Relaxed surfaces of V3N (C2221)

Miller indices refer to the conventional cell with roughly a = 4.5 Å, b = 8.7 Å, c = 4.6 Å. A slab's termination, or an adsorbate's site, needn't be the most stable one. Unless it was free, the lattice is the bulk crystal's, which may come from another functional.

A (111) slab (16 N and 48 V atoms), relaxed in r2SCAN with the first 26 atoms held:
64
Lattice="4.909 0 0 0.7189 12.1842 0 0 0 26.6439" pbc="T T F"
V 0.905 0.865 11.536
N 5.058 2.598 11.543
V 3.719 6.957 11.536
N 2.963 8.691 11.543
V 4.549 4.417 11.647
V 2.454 10.509 11.647
N 2.665 0.057 12.118
N 0.57 6.15 12.118
V 3.41 1.901 12.482
V 1.315 7.993 12.482
V 2.218 5.129 12.689
V 5.032 11.221 12.689
V 1.079 2.843 13.322
V 3.892 8.935 13.322
V 4.723 5.935 13.837
V 2.628 12.027 13.837
V 3.719 3.521 14.557
N 2.963 5.254 14.564
V 1.624 9.613 14.557
N 0.868 11.347 14.564
V 4.549 0.981 14.668
V 2.454 7.073 14.668
N 0.57 2.713 15.139
N 3.384 8.806 15.139
V 1.315 4.557 15.503
V 4.129 10.649 15.503
V 1.989 8.716 7.459
V 1.879 6.817 7.754
V 4.26 0.709 8.28
N 4.987 5.965 8.396
N 3.108 12.128 8.387
V 4.504 7.771 8.62
V 3.901 10.398 8.563
V 0.994 4.331 8.728
N 0.646 9.455 8.829
V 1.841 1.687 8.924
N 2.703 3.483 8.931
V 1.523 11.215 9.263
V 3.41 5.28 9.461
V 4.246 2.617 9.741
V 2.165 8.526 9.799
V 3.26 0.047 10.307
V 1.09 6.249 10.28
V 4.732 9.356 10.719
V 1.881 3.344 10.826
V 5.026 7.79 15.635
V 2.212 1.717 15.733
V 3.865 5.495 16.377
V 1.776 11.586 16.361
V 4.687 2.538 16.855
V 2.612 8.574 16.885
V 1.636 6.179 17.53
V 3.736 0.062 17.621
N 2.941 1.844 17.643
N 0.913 7.938 17.648
V 5.289 9.755 17.625
V 2.419 3.698 17.801
V 4.167 7.152 18.212
V 1.304 0.98 18.312
V 2.911 10.507 18.321
N 1.203 11.392 18.34
V 4.896 4.44 18.394
N 3.23 5.437 18.361
V 4.126 2.141 19.185

A (111) slab (8 N and 24 V atoms), relaxed in r2SCAN with the first 12 atoms held:
32
Lattice="4.909 0 0 -2.0951 6.0921 0 0 0 25.9243" pbc="T T F"
N -0.149 0.838 10.883
V 0.596 2.681 11.247
V -0.596 5.909 11.454
V 3.174 3.623 12.087
V 4.004 0.623 12.602
V 0.905 4.301 13.322
N 0.149 6.035 13.329
V 1.735 1.761 13.433
N 2.665 3.494 13.904
V -1.499 5.337 14.268
V -0.596 2.473 14.475
V 3.174 0.187 15.108
N 4.121 0.602 7.319
V 3.073 5.116 7.543
V 3.893 2.435 7.648
N -0.109 4.187 7.675
V 0.573 5.953 8.329
V 1.434 3.29 8.543
V 0.378 0.957 9.015
V -0.896 4.054 9.564
V 3.014 1.654 10.316
N 2.257 3.39 10.34
V 1.733 5.204 10.406
V 1.919 3.324 15.634
V 0.902 0.922 16.223
N 0.155 2.673 16.4
V -0.375 4.479 16.469
N 2.609 0.064 17.065
V 3.432 1.832 17.208
V 2.204 5.169 17.194
V 1.238 2.756 18.082
V 1.248 0.408 18.386

A (131) slab (10 N and 30 V atoms), relaxed in r2SCAN with the first 16 atoms held:
40
Lattice="6.4423 0 0 -1.6529 6.5038 0 0 0 24.3434" pbc="T T F"
V 2.452 1.002 10.227
V 4.101 3.073 10.364
N 3.977 5.091 10.362
V -0.58 5.228 10.426
V 0.66 2.909 10.512
V 2.092 5.14 10.506
V 5.559 0.594 10.595
N 0.756 6.199 11.593
V 4.048 5.113 12.383
V 0.908 0.68 12.521
N 0.784 2.698 12.519
V 2.669 2.835 12.583
V 3.91 0.516 12.669
V 5.342 2.747 12.662
V 0.713 4.705 12.751
N 4.005 3.806 13.749
N 2.414 4.575 7.431
N 2.377 0.895 8.079
V -0.707 3.495 8.177
V 2.286 2.95 8.277
V 0.939 5.382 8.273
V 3.848 5.19 8.41
V 0.538 0.956 8.489
V 4.221 1.07 8.477
N 5.62 2.097 9.404
V 0.827 2.692 14.54
V 2.509 4.814 14.642
N 4.025 0.318 14.705
V 5.906 0.412 14.805
V -0.943 4.66 14.796
V 2.141 0.333 14.858
V 3.982 2.335 14.93
N 0.799 1.408 15.987
V 4.087 0.242 16.739
V 2.3 2.477 16.662
V 5.766 2.551 16.675
V 1.081 4.641 16.754
V 3.733 4.58 16.847
V -0.886 6.356 17.016
N -0.807 4.426 17.097

A (021) slab (16 N and 48 V atoms), relaxed in r2SCAN:
64
Lattice="4.5354 0 0 0 12.6316 0 0 0 27.1761" pbc="T T F"
V 0.894 11.472 7.665
V 0.812 0.894 7.933
V 3.673 9.787 8.345
N 2.411 1.771 8.515
V 1.569 3.537 8.547
V 2.698 7.218 8.47
N 4.441 7.994 8.515
V 3.106 12.6 8.866
N 4.511 4.381 8.978
V 0.581 6.256 9.023
N 2.264 10.822 8.985
V 1.351 9.05 9.324
V 3.827 2.601 9.465
V 3.1 5.232 9.938
V 0.912 11.683 10.088
V 1.402 1.628 10.451
V 3.685 8.077 10.547
V 3.18 10.511 10.813
V 0.897 4.221 10.878
V 1.531 6.875 11.293
V 3.688 0.502 11.403
N 2.315 5.077 11.799
N 0.009 11.351 11.844
V 3.27 3.315 12.015
V 1.06 9.66 12.054
N 2.328 1.529 12.223
N 0.167 7.842 12.209
V 3.724 6.108 12.575
V 1.401 12.411 12.62
V 0.938 2.389 13.186
V 3.317 8.717 13.233
V 1.343 4.981 13.567
V 3.611 11.278 13.609
V 1.05 7.543 13.943
V 3.206 1.238 13.99
V 3.669 3.848 14.556
V 1.456 10.151 14.601
N 0.061 2.098 14.953
N 2.435 8.417 14.967
V 3.327 6.599 15.122
V 1.003 0.312 15.161
N 2.277 4.908 15.332
N 0.047 11.183 15.377
V 1.421 3.126 15.773
V 3.798 9.384 15.884
V 3.165 12.038 16.298
V 0.912 5.748 16.364
V 1.418 8.182 16.629
V 3.669 2 16.725
V 3.179 4.576 17.088
V 0.832 11.027 17.238
V 1.559 1.027 17.711
V 3.618 7.209 17.852
N 4.531 5.438 18.191
V 2.849 10.003 18.153
N 2.243 11.878 18.198
V 0.839 3.659 18.31
V 3.837 0.091 18.629
N 0.144 1.856 18.662
N 2.174 8.265 18.661
V 0.43 9.041 18.706
V 1.405 6.472 18.831
V 3.08 2.734 19.243
V 3.162 4.787 19.511

A (110) slab (6 N and 18 V atoms), relaxed in r2SCAN with the first 8 atoms held:
24
Lattice="4.5753 0 0 0 4.909 0 0 0 25.593" pbc="T T F"
V 2.135 1.735 11.302
V 4.422 3.174 11.521
V 2.288 4.313 12.556
N 1.144 2.665 12.8
V 0.153 0.905 12.897
V 2.441 1.909 13.95
N 3.431 0.149 14.046
V 0 3.41 14.29
V 4.309 0.74 7.521
V 2.485 3.792 7.532
N 1.057 4.782 8.55
V 2.322 1.428 8.675
V 0.033 3.088 8.739
V 2.331 4.011 9.902
N 3.448 2.294 10.046
V 0.01 0.602 10.226
V 2.167 4.519 15.37
V 4.466 1.062 15.543
V 2.208 2.164 16.611
N 1.186 0.477 16.911
V 0.005 3.755 16.889
V 2.531 4.488 17.935
V 4.428 1.413 17.995
N 3.304 2.834 18.146

A (201) slab (24 N and 72 V atoms), relaxed in r2SCAN with the first 34 atoms held:
96
Lattice="6.7106 0 0 -2.1219 13.2524 0 0 0 26.7509" pbc="T T F"
N 4.262 0.315 11.344
N 3.201 6.941 11.344
V 2.467 3.618 11.991
V 4.457 5.686 11.994
V 1.406 10.244 11.991
V 3.396 12.313 11.994
V 0.531 1.504 12.13
V -0.53 8.13 12.13
N 4.453 3.698 12.36
N 3.392 10.324 12.36
V 1.846 6.104 12.589
V 0.785 12.731 12.589
V 4.688 1.725 12.728
V -0.295 4.017 12.725
V 3.627 8.351 12.728
V -1.356 10.643 12.725
N 1.143 2.975 13.375
N 0.082 9.601 13.375
V 2.399 1.72 14.026
V -0.652 6.278 14.023
V 1.338 8.346 14.026
V -1.713 12.904 14.023
V 4.122 4.164 14.162
V 3.061 10.79 14.162
N 1.333 6.358 14.391
N 0.272 12.984 14.391
V -0.213 2.138 14.621
V -1.274 8.764 14.621
V 4.357 0.05 14.757
V 1.568 4.384 14.76
V 3.296 6.676 14.757
V 0.508 11.01 14.76
N 4.734 5.634 15.407
N 3.673 12.26 15.407
N 2.445 1.77 7.309
V 3.643 0.564 8.031
N 2.838 5.209 7.989
N 1.865 11.811 8.021
V 2.535 7.187 8.16
V 0.897 5.117 8.254
V -0.067 11.734 8.299
V 1.09 1.044 8.36
V 5.32 2.487 8.417
V 2.836 3.234 8.392
V 4.293 9.143 8.385
V 0.113 7.472 8.457
V 4.687 5.39 8.616
V 3.701 12.061 8.644
V 1.91 9.906 8.69
N -0.561 4.259 9.163
N -1.57 10.888 9.169
V 0.771 3.067 9.955
V -0.244 9.687 9.957
V 5.663 0.886 10.106
V 2.63 5.437 10.067
V 4.602 7.507 10.076
V 1.622 12.075 10.08
N 0.917 1.083 10.284
N -0.133 7.689 10.304
V 2.881 1.316 10.45
V 4.86 3.5 10.5
V 1.822 7.992 10.521
V 3.86 10.127 10.522
V 0.016 5.697 10.711
V -1.041 12.348 10.668
V 3.988 2.307 16.039
V 3.001 8.903 16.1
V 2.122 0.11 16.248
V 5.998 4.432 16.216
V 1.082 6.775 16.234
V 4.865 11.055 16.316
N 5.977 2.465 16.446
N 4.981 9.069 16.471
V 6.108 0.496 16.668
V 3.371 4.835 16.686
V 5.096 7.092 16.661
V 2.26 11.511 16.673
V 1.257 2.634 16.788
V 0.249 9.274 16.791
N 2.656 1.527 17.572
N 1.636 8.137 17.597
V 4.004 0.268 18.126
V 1.154 4.799 18.073
V 3.026 6.892 18.119
V 1.063 0.436 18.332
V 5.68 2.704 18.29
V 0.037 7.001 18.375
V 4.932 9.236 18.397
V 2.282 9.763 18.418
V 0.079 11.343 18.352
V 3.229 3.09 18.52
V 5.071 5.011 18.619
N 3.047 5.026 18.737
V 4.033 11.694 18.708
N 2.02 11.68 18.755
N -1.29 10.701 19.434

A (101) slab (14 N and 42 V atoms), relaxed in r2SCAN:
56
Lattice="6.4423 0 0 0 8.7077 0 0 0 24.7727" pbc="T T F"
N 4.025 2.852 7.325
V 3.48 7.66 7.336
N 0.715 1.186 7.588
V 5.312 1.389 7.7
V 2.559 1.551 7.676
V 2.656 4.197 7.826
V 5.41 7.244 7.786
V 5.355 4.199 7.889
V 0.804 2.855 8.818
V 1.107 5.902 9.047
N 2.454 7.35 9.039
N 5.66 5.693 9.099
V 0.965 8.678 9.152
V 3.753 5.853 9.281
V 4.006 2.838 9.399
V 3.921 0.011 9.488
V 5.753 7.196 10.474
N 0.812 3.019 10.725
V 5.763 4.364 10.695
V 2.131 1.507 10.809
V 5.912 1.526 10.778
N 4.02 1.4 10.86
V 2.289 4.376 10.893
V 2.37 7.23 11.026
V 4.095 2.904 12.139
V 4.322 5.861 12.297
V 4.173 8.707 12.32
N 2.437 5.725 12.386
N 5.658 7.36 12.386
V 0.552 5.861 12.476
V 0.701 8.707 12.453
V 0.779 2.904 12.634
V 2.504 7.23 13.746
N 0.854 1.4 13.913
V 2.585 4.376 13.88
V 2.743 1.507 13.963
V 5.405 1.526 13.995
N 4.062 3.019 14.048
V 5.554 4.364 14.077
V 5.564 7.196 14.298
V 0.953 0.011 15.285
V 0.868 2.838 15.373
V 1.121 5.853 15.491
V 3.909 8.678 15.62
N 5.656 5.693 15.674
V 3.767 5.902 15.726
N 2.42 7.35 15.733
V 4.07 2.855 15.955
V 2.218 4.197 16.947
V 5.962 4.199 16.884
V 5.907 7.244 16.987
V 6.004 1.389 17.073
V 2.315 1.551 17.097
N 4.159 1.186 17.185
N 0.849 2.852 17.447
V 1.394 7.66 17.437

A (130) slab (10 N and 30 V atoms), relaxed in r2SCAN:
40
Lattice="4.5753 0 0 0 8.077 0 0 0 25.878" pbc="T T F"
V 4.306 2.13 7.514
V 0.307 7.581 7.594
V 4.397 4.751 7.683
N 3.405 6.472 7.842
N 1.269 1.216 7.954
V 2.529 0.036 8.711
V 2.254 2.757 8.786
V 2.113 5.474 8.79
V 4.481 6.568 9.686
V 4.562 1.143 9.751
V 0.14 3.893 9.794
N 3.402 2.659 10.433
N 1.158 5.461 10.588
V 2.43 4.218 11.223
V 2.303 7.002 11.196
V 2.129 1.538 11.273
V 0.14 0.06 12.216
V 4.424 2.698 12.162
V 0.004 5.367 12.24
N 3.43 6.897 12.851
N 1.143 1.617 13.027
V 2.292 3.147 13.638
V 2.428 0.377 13.662
V 2.137 5.816 13.716
V 4.416 6.976 14.605
V 0.015 1.512 14.682
V 0.142 4.296 14.655
N 3.445 3.053 15.29
N 1.115 5.855 15.444
V 2.428 4.621 16.084
V 2.274 7.371 16.127
V 2.193 1.946 16.192
V 4.4 3.04 17.088
V 4.542 5.757 17.092
V 0.241 0.401 17.167
N 3.557 7.298 17.923
N 1.118 2.042 18.036
V 2.11 3.763 18.195
V 2.594 0.933 18.284
V 2.018 6.384 18.364

A (041) slab (24 N and 72 V atoms), relaxed in r2SCAN:
96
Lattice="4.5354 0 0 0 20.2672 0 0 0 26.3546" pbc="T T F"
V 3.322 0.203 7.611
V 1.268 7.17 7.766
V 3.813 17.656 7.793
N 4.401 8.312 7.941
N 2.347 18.772 7.935
V 0.628 4.588 8.191
V 2.897 15.14 8.327
N 0.086 15.938 8.33
N 2.175 5.596 8.419
V 1.213 1.98 8.488
V 3.244 12.473 8.503
V 3.289 9.535 8.729
V 0.953 19.744 8.744
V 3.57 6.797 8.947
V 1.529 17.103 8.894
V 0.711 14.316 9.257
V 3.015 4.141 9.38
V 3.712 1.279 9.631
V 1.546 11.493 9.607
V 0.928 8.707 9.683
V 3.252 18.907 9.849
N 0.027 12.583 9.926
N 2.279 2.453 10.045
V 1.21 6.205 10.284
V 3.732 16.464 10.268
N 2.306 9.82 10.414
V 3.139 13.707 10.605
N 0.082 19.986 10.565
V 0.861 3.589 10.723
V 3.747 11.02 10.863
V 1.451 0.932 11.011
V 3.253 8.2 11.166
V 1.113 18.421 11.26
V 1.515 15.587 11.356
V 3.594 5.398 11.529
V 0.886 12.932 11.735
V 3.124 2.763 11.859
N 2.243 6.649 11.952
N 0.162 16.779 11.951
V 1.357 10.264 12.131
V 3.641 0.154 12.263
N 2.291 14.025 12.391
N 4.507 3.883 12.502
V 0.869 7.759 12.621
V 3.316 17.918 12.659
V 3.725 15.228 12.793
V 1.373 5.095 12.912
V 3.213 12.384 13.099
V 0.945 2.271 13.255
V 3.64 9.561 13.443
V 1.457 19.695 13.561
V 3.137 6.897 13.733
V 1.049 17.005 13.696
N 2.239 10.772 13.853
N 0.023 0.631 13.963
V 1.373 14.501 14.091
V 3.625 4.391 14.224
N 4.51 8.006 14.403
N 2.429 18.144 14.403
V 0.856 11.892 14.495
V 3.154 1.724 14.62
V 1.326 9.258 14.825
V 3.783 19.335 14.998
V 3.38 16.502 15.094
V 0.985 6.455 15.189
V 3.718 13.724 15.343
V 1.479 3.636 15.492
V 3.129 11.067 15.631
V 0.871 0.948 15.749
N 2.349 14.936 15.79
N 0.038 4.836 15.94
V 3.478 8.45 16.071
V 1.464 18.458 16.087
N 0.011 12.203 16.31
N 2.295 2.072 16.429
V 0.985 16.015 16.506
V 3.814 3.162 16.747
V 3.196 5.948 16.671
V 1.445 13.376 16.724
V 0.747 10.514 16.975
V 2.979 0.339 17.098
V 1.303 7.858 17.408
V 3.797 17.82 17.461
V 1.022 5.121 17.626
V 3.221 15.178 17.611
V 0.976 2.183 17.852
N 4.443 9.059 17.936
V 3.481 12.675 17.866
N 2.353 18.985 18.024
V 0.629 19.783 18.028
V 2.896 10.068 18.163
N 2.133 6.344 18.414
N 0.079 16.15 18.42
V 3.536 7.485 18.589
V 1.545 17.266 18.561
V 1.054 14.452 18.743

A (112) slab (12 N and 36 V atoms), relaxed in r2SCAN with the first 18 atoms held:
48
Lattice="4.909 0 0 0.7189 9.255 0 0 0 26.7487" pbc="T T F"
N 2.963 6.352 11.257
V 5.032 9.118 11.514
V 3.719 4.711 11.816
V 1.909 0.999 12.337
V 1.315 5.999 12.372
N 0.57 4.138 12.63
V 4.549 2.346 12.75
V 3.892 7.164 12.859
N 0.149 0.594 13.246
V 2.218 3.36 13.503
V 1.624 8.208 13.805
V 4.723 4.496 14.325
V 3.41 0.24 14.361
N 3.384 7.634 14.618
V 2.454 5.843 14.739
V 1.079 1.405 14.847
N 2.963 4.09 15.234
V 5.032 6.856 15.492
N 2.817 8.555 7.54
V 3.815 7.046 7.97
N 0.641 6.313 8.466
V 1.999 3.309 8.561
V 1.32 8.15 8.56
V 3.169 0.126 8.848
V 4.593 4.673 8.985
N 5.079 2.849 9.124
V 2.198 5.655 9.546
V 0.907 1.261 9.872
V 3.452 2.481 10.318
V 4.703 6.784 10.304
N 2.673 0.636 10.634
V 2.447 8.105 10.773
V 1.097 3.636 10.881
V 3.703 2.434 15.789
V 2.645 7.958 16.349
V 1.327 3.743 16.351
N 0.514 1.876 16.591
V 4.564 0.064 16.751
V 3.876 4.894 16.857
V 2.214 1.095 17.271
N 0.892 7.574 17.353
V 1.694 5.88 17.844
V 4.15 6.972 18.217
V 4.823 2.209 18.339
V 2.562 3.437 18.568
V 1.992 8.647 18.652
N 3.316 5.269 18.811
V 5.047 4.435 19.008
